Relaxed surfaces of FeSiN2 (Pna21)

Miller indices refer to the conventional cell with roughly a = 5.2 Å, b = 6.4 Å, c = 5.0 Å. A slab's termination, or an adsorbate's site, needn't be the most stable one. Unless it was free, the lattice is the bulk crystal's, which may come from another functional.

A (100) slab (8 Fe, 16 N and 8 Si atoms), relaxed in r2SCAN:
32
Lattice="5.0077 0 0 0 6.3626 0 0 0 23" pbc="T T F"
N 4.405 4.071 7.171
N 4.229 0.634 7.339
Fe 2.571 3.873 7.317
N 1.672 5.614 7.678
Si 2.628 0.632 7.803
Fe 4.972 2.431 7.859
Si 4.957 5.521 7.887
N 1.946 2.164 8.185
N 4.588 5.444 9.643
Fe 2.573 5.689 9.778
Si 2.499 2.456 9.865
N 4.242 2.606 9.894
N 1.743 3.877 10.474
Fe 4.959 0.822 10.562
Si 0.009 4.016 10.551
N 2.031 1.033 10.776
N 4.535 4.214 12.224
Si 2.512 0.835 12.449
Fe 2.456 4.003 12.438
N 4.247 0.695 12.526
Si 5.003 5.637 13.135
N 1.738 5.788 13.106
Fe 0.069 2.508 13.222
N 2.084 2.262 13.357
N 4.45 5.345 14.815
Si 2.453 2.34 15.113
Fe 2.469 5.613 15.141
Si 0.124 3.813 15.197
N 4.176 2.433 15.322
Fe 0.067 0.691 15.683
N 1.725 3.815 15.661
N 1.901 0.89 15.829

A (100) slab (8 Fe, 16 N and 8 Si atoms), relaxed in r2SCAN:
32
Lattice="5.0077 0 0 0 6.3626 0 0 0 23" pbc="T T F"
N 4.431 4.09 7.145
N 4.253 0.614 7.317
Fe 2.599 3.867 7.325
Si 2.655 0.644 7.762
Fe 4.967 2.442 7.828
N 1.701 5.621 7.767
Si 4.973 5.517 7.888
N 1.968 2.155 8.174
N 4.55 5.44 9.643
Fe 2.546 5.702 9.824
Si 2.489 2.456 9.853
N 4.226 2.6 9.915
N 1.725 3.869 10.472
Si 4.999 4.009 10.546
Fe 4.94 0.819 10.556
N 2.007 1.036 10.774
N 4.511 4.217 12.226
Fe 2.436 4 12.444
N 4.229 0.688 12.528
Si 2.495 0.828 12.454
Si 4.993 5.637 13.147
N 1.722 5.782 13.085
Fe 0.042 2.521 13.176
N 2.046 2.258 13.357
N 4.472 5.336 14.826
Si 2.469 2.336 15.112
N 4.205 2.439 15.233
Si 0.152 3.825 15.238
Fe 2.463 5.623 15.172
Fe 0.095 0.686 15.675
N 1.75 3.795 15.683
N 1.928 0.909 15.855

A (100) slab with CO added as an adsorbate (1 C, 8 Fe, 16 N, 1 O and 8 Si atoms, net moment 0.3 μB), relaxed in r2SCAN with the first 20 atoms held:
34
Lattice="5.0077 0 0 0 6.3626 0 0 0 23" pbc="T T F"
N 4.431 4.09 5.895
N 4.253 0.614 6.067
Fe 2.599 3.867 6.075
Si 2.655 0.644 6.512
N 1.701 5.621 6.517
Fe 4.967 2.442 6.578
Si 4.973 5.517 6.638
N 1.968 2.155 6.924
N 4.55 5.44 8.393
Si 2.489 2.456 8.603
Fe 2.546 5.702 8.574
N 4.226 2.6 8.665
N 1.725 3.869 9.222
Fe 4.94 0.819 9.306
Si 4.999 4.009 9.296
N 2.007 1.036 9.524
N 4.511 4.217 10.976
Si 2.495 0.828 11.204
Fe 2.436 4 11.194
N 4.229 0.688 11.278
N 1.722 5.782 11.831
Fe 0.024 2.521 11.917
Si 4.993 5.638 11.907
N 2.025 2.257 12.098
N 4.492 5.356 13.569
Si 2.469 2.342 13.846
N 4.211 2.452 13.932
Fe 2.476 5.624 13.897
Si 0.142 3.854 14.021
N 1.749 3.794 14.426
N 1.916 0.905 14.559
Fe 0.065 0.724 14.732
C 4.552 0.335 16.514
O 4.272 0.142 17.604

A (100) slab with CO added as an adsorbate (1 C, 8 Fe, 16 N, 1 O and 8 Si atoms, net moment 2 μB), relaxed in r2SCAN with the first 20 atoms held:
34
Lattice="5.0077 0 0 0 6.3626 0 0 0 23" pbc="T T F"
N 4.431 4.09 5.895
N 4.253 0.614 6.067
Fe 2.599 3.867 6.075
Si 2.655 0.644 6.512
N 1.701 5.621 6.517
Fe 4.967 2.442 6.578
Si 4.973 5.517 6.638
N 1.968 2.155 6.924
N 4.55 5.44 8.393
Si 2.489 2.456 8.603
Fe 2.546 5.702 8.574
N 4.226 2.6 8.665
N 1.725 3.869 9.222
Fe 4.94 0.819 9.306
Si 4.999 4.009 9.296
N 2.007 1.036 9.524
N 4.511 4.217 10.976
Si 2.495 0.828 11.204
Fe 2.436 4 11.194
N 4.229 0.688 11.278
Si 4.977 5.621 11.903
N 1.717 5.785 11.855
Fe 4.936 2.466 12
N 2.04 2.268 12.074
N 4.415 5.386 13.543
Si 2.395 2.391 13.821
Fe 2.416 5.625 13.842
N 4.143 2.524 14.028
N 1.636 3.854 14.342
Si 4.964 3.967 14.443
N 1.828 0.907 14.472
Fe 4.961 0.679 14.747
C 4.642 5.864 15.991
O 4.554 4.603 16.053

A (100) slab with CO added as an adsorbate (1 C, 8 Fe, 16 N, 1 O and 8 Si atoms, net moment 2 μB), relaxed in r2SCAN with the first 20 atoms held:
34
Lattice="5.0077 0 0 0 6.3626 0 0 0 23" pbc="T T F"
N 4.431 4.09 5.895
N 4.253 0.614 6.067
Fe 2.599 3.867 6.075
Si 2.655 0.644 6.512
N 1.701 5.621 6.517
Fe 4.967 2.442 6.578
Si 4.973 5.517 6.638
N 1.968 2.155 6.924
N 4.55 5.44 8.393
Si 2.489 2.456 8.603
Fe 2.546 5.702 8.574
N 4.226 2.6 8.665
N 1.725 3.869 9.222
Fe 4.94 0.819 9.306
Si 4.999 4.009 9.296
N 2.007 1.036 9.524
N 4.511 4.217 10.976
Si 2.495 0.828 11.204
Fe 2.436 4 11.194
N 4.229 0.688 11.278
Fe 4.986 2.459 11.859
N 1.718 5.788 11.863
N 2.023 2.264 12.031
Si 4.973 5.625 11.962
Si 2.463 2.401 13.741
N 4.223 2.536 13.737
N 4.469 5.416 13.671
Fe 2.446 5.654 13.832
N 1.718 3.866 14.268
Si 0.032 3.925 14.359
N 1.914 0.96 14.482
Fe 0.041 1.045 14.937
C 4.791 2.302 16.119
O 4.675 3.561 16.092

A (100) slab with CO added as an adsorbate (1 C, 8 Fe, 16 N, 1 O and 8 Si atoms, net moment 0.2 μB), relaxed in r2SCAN with the first 20 atoms held:
34
Lattice="5.0077 0 0 0 6.3626 0 0 0 23" pbc="T T F"
N 4.431 4.09 5.895
N 4.253 0.614 6.067
Fe 2.599 3.867 6.075
Si 2.655 0.644 6.512
N 1.701 5.621 6.517
Fe 4.967 2.442 6.578
Si 4.973 5.517 6.638
N 1.968 2.155 6.924
N 4.55 5.44 8.393
Si 2.489 2.456 8.603
Fe 2.546 5.702 8.574
N 4.226 2.6 8.665
N 1.725 3.869 9.222
Fe 4.94 0.819 9.306
Si 4.999 4.009 9.296
N 2.007 1.036 9.524
N 4.511 4.217 10.976
Si 2.495 0.828 11.204
Fe 2.436 4 11.194
N 4.229 0.688 11.278
N 1.706 5.771 11.71
Fe 0.058 2.525 11.912
Si 0.011 5.643 11.886
N 2.049 2.248 12.126
N 4.57 5.357 13.574
Si 2.551 2.329 13.862
N 4.295 2.445 13.925
Si 0.233 3.851 14.009
Fe 2.728 5.574 14.339
N 1.832 3.783 14.461
N 2.013 0.897 14.607
Fe 0.168 0.702 14.715
C 4.589 0.362 16.491
O 4.297 0.201 17.584

A (100) slab with CO added as an adsorbate (1 C, 8 Fe, 16 N, 1 O and 8 Si atoms, net moment 0.1 μB), relaxed in r2SCAN with the first 20 atoms held:
34
Lattice="5.0077 0 0 0 6.3626 0 0 0 23" pbc="T T F"
N 4.431 4.09 5.895
N 4.253 0.614 6.067
Fe 2.599 3.867 6.075
Si 2.655 0.644 6.512
N 1.701 5.621 6.517
Fe 4.967 2.442 6.578
Si 4.973 5.517 6.638
N 1.968 2.155 6.924
N 4.55 5.44 8.393
Si 2.489 2.456 8.603
Fe 2.546 5.702 8.574
N 4.226 2.6 8.665
N 1.725 3.869 9.222
Fe 4.94 0.819 9.306
Si 4.999 4.009 9.296
N 2.007 1.036 9.524
N 4.511 4.217 10.976
Si 2.495 0.828 11.204
Fe 2.436 4 11.194
N 4.229 0.688 11.278
N 1.725 5.79 11.84
Fe 4.992 2.515 11.92
Si 5 5.639 11.902
N 2.007 2.24 12.12
N 4.537 5.338 13.562
Si 2.464 2.418 13.823
Fe 2.527 5.619 13.849
N 4.196 2.46 13.938
Si 0.141 3.842 14.044
N 1.751 3.839 14.423
Fe 4.842 0.618 14.787
N 1.865 1.054 14.755
C 2.936 0.414 15.328
O 3.485 0.296 16.439

A (100) slab (8 Fe, 16 N and 8 Si atoms), relaxed in r2SCAN with the first 20 atoms held:
32
Lattice="5.0077 0 0 0 6.3626 0 0 0 23" pbc="T T F"
N 4.431 4.09 5.895
N 4.253 0.614 6.067
Fe 2.599 3.867 6.075
Si 2.655 0.644 6.512
N 1.701 5.621 6.517
Fe 4.967 2.442 6.578
Si 4.973 5.517 6.638
N 1.968 2.155 6.924
N 4.55 5.44 8.393
Si 2.489 2.456 8.603
Fe 2.546 5.702 8.574
N 4.226 2.6 8.665
N 1.725 3.869 9.222
Fe 4.94 0.819 9.306
Si 4.999 4.009 9.296
N 2.007 1.036 9.524
N 4.511 4.217 10.976
Si 2.495 0.828 11.204
Fe 2.436 4 11.194
N 4.229 0.688 11.278
Si 4.982 5.619 11.91
N 1.722 5.784 11.861
Fe 4.956 2.466 11.963
N 2.035 2.266 12.073
N 4.433 5.395 13.58
Si 2.423 2.397 13.807
N 4.179 2.524 13.926
Fe 2.456 5.612 13.866
N 1.666 3.865 14.321
Fe 0.043 0.77 14.401
N 1.889 0.922 14.523
Si 4.975 3.966 14.511

A (100) slab (8 Fe, 16 N and 8 Si atoms), relaxed in HSE06+D4 with the first 20 atoms held:
32
Lattice="5.0077 0 0 0 6.3626 0 0 0 23" pbc="T T F"
N 4.431 4.09 5.895
N 4.253 0.614 6.067
Fe 2.599 3.867 6.075
Si 2.655 0.644 6.512
N 1.701 5.621 6.517
Fe 4.967 2.442 6.578
Si 4.973 5.517 6.638
N 1.968 2.155 6.924
N 4.55 5.44 8.393
Si 2.489 2.456 8.603
Fe 2.546 5.702 8.574
N 4.226 2.6 8.665
N 1.725 3.869 9.222
Fe 4.94 0.819 9.306
Si 4.999 4.009 9.296
N 2.007 1.036 9.524
N 4.511 4.217 10.976
Si 2.495 0.828 11.204
Fe 2.436 4 11.194
N 4.229 0.688 11.278
Fe 4.966 2.463 11.848
N 1.715 5.788 11.801
Si 5.002 5.637 11.882
N 2.045 2.254 12.081
N 4.509 5.379 13.572
Si 2.457 2.35 13.814
N 4.205 2.531 13.906
Fe 2.454 5.648 13.876
Si 0.128 3.898 14.086
Fe 0.095 0.771 14.432
N 1.736 3.81 14.375
N 1.961 0.959 14.612

A (100) slab with CO added as an adsorbate (1 C, 8 Fe, 16 N, 1 O and 8 Si atoms), relaxed in HSE06+D4 with the first 20 atoms held:
34
Lattice="5.0077 0 0 0 6.3626 0 0 0 23" pbc="T T F"
N 4.431 4.09 5.895
N 4.253 0.614 6.067
Fe 2.599 3.867 6.075
Si 2.655 0.644 6.512
N 1.701 5.621 6.517
Fe 4.967 2.442 6.578
Si 4.973 5.517 6.638
N 1.968 2.155 6.924
N 4.55 5.44 8.393
Si 2.489 2.456 8.603
Fe 2.546 5.702 8.574
N 4.226 2.6 8.665
N 1.725 3.869 9.222
Fe 4.94 0.819 9.306
Si 4.999 4.009 9.296
N 2.007 1.036 9.524
N 4.511 4.217 10.976
Si 2.495 0.828 11.204
Fe 2.436 4 11.194
N 4.229 0.688 11.278
N 1.714 5.789 11.803
Fe 4.962 2.464 11.859
Si 4.998 5.637 11.887
N 2.036 2.25 12.087
N 4.511 5.385 13.561
Si 2.454 2.353 13.813
N 4.203 2.52 13.905
Fe 2.452 5.641 13.855
Si 0.119 3.903 14.07
N 1.727 3.806 14.381
N 1.953 0.951 14.602
Fe 0.083 0.791 14.661
C 4.419 0.428 16.493
O 4.06 0.281 17.551
